Relaxed surfaces of RhTe2 (P-3m1)

Miller indices refer to the conventional cell with roughly a = 3.9 Å, c = 5.5 Å. A slab's termination, or an adsorbate's site, needn't be the most stable one. Unless it was free, the lattice is the bulk crystal's, which may come from another functional.

A (01-11) slab (3 Rh and 6 Te atoms), relaxed in RPBE:
9
Lattice="3.9239 0 0 -1.962 6.3898 0 0 0 20.5304" pbc="T T F"
Te 0 4.752 7.064
Rh 0 0.032 7.538
Te 1.962 1.868 7.561
Te 0 0.022 10.1
Rh 1.962 1.807 10.265
Te 0 3.592 10.431
Te 1.962 1.746 12.969
Rh 0 3.582 12.993
Te 1.962 5.253 13.467

A (01-11) slab with H added as an adsorbate (1 H, 6 Rh and 12 Te atoms), relaxed in RPBE with the first 10 atoms held:
19
Lattice="1.962 6.3898 0 -7.8478 0 0 0 0 20.5304" pbc="T T F"
Te -3.924 4.752 5.814
Te 0 4.752 5.814
Rh -3.924 0.032 6.288
Rh 0 0.032 6.288
Te -5.886 1.868 6.311
Te -1.962 1.868 6.311
Te -3.924 0.022 8.85
Te 0 0.022 8.85
Rh -5.886 1.807 9.015
Rh -1.962 1.807 9.015
Te -3.921 3.589 9.189
Te 0.002 3.584 9.175
Te -1.982 1.8 11.701
Te -5.897 1.869 11.709
Rh -3.903 3.662 11.755
Rh -0.055 3.683 11.946
Te -5.884 5.316 12.188
Te -2.011 5.335 12.436
H -0.106 3.235 13.458

A (01-11) slab with H added as an adsorbate (1 H, 6 Rh and 12 Te atoms), relaxed in RPBE with the first 10 atoms held:
19
Lattice="1.962 6.3898 0 -7.8478 0 0 0 0 20.5304" pbc="T T F"
Te -3.924 4.752 5.814
Te 0 4.752 5.814
Rh -3.924 0.032 6.288
Rh 0 0.032 6.288
Te -5.886 1.868 6.311
Te -1.962 1.868 6.311
Te -3.924 0.022 8.85
Te 0 0.022 8.85
Rh -5.886 1.807 9.015
Rh -1.962 1.807 9.015
Te -0.007 3.58 9.24
Te -3.914 3.579 9.253
Te -5.855 1.785 11.743
Te -1.988 1.802 11.709
Rh -0.008 3.565 11.833
Rh -3.91 3.592 11.855
Te -5.892 5.296 12.254
Te -1.948 5.254 12.357
H -5.911 5.403 13.951

A (01-11) slab with H added as an adsorbate (1 H, 6 Rh and 12 Te atoms), relaxed in RPBE with the first 10 atoms held:
19
Lattice="1.962 6.3898 0 -7.8478 0 0 0 0 20.5304" pbc="T T F"
Te -3.924 4.752 5.814
Te 0 4.752 5.814
Rh -3.924 0.032 6.288
Rh 0 0.032 6.288
Te -5.886 1.868 6.311
Te -1.962 1.868 6.311
Te -3.924 0.022 8.85
Te 0 0.022 8.85
Rh -5.886 1.807 9.015
Rh -1.962 1.807 9.015
Te -0.01 3.575 9.147
Te -3.923 3.591 9.258
H 0.668 5.146 11.231
Te -5.834 1.84 11.717
Te -1.893 1.881 11.723
Rh 0.051 3.736 11.785
Rh -3.874 3.634 11.853
Te -1.96 5.35 12.326
Te -5.759 5.276 12.615
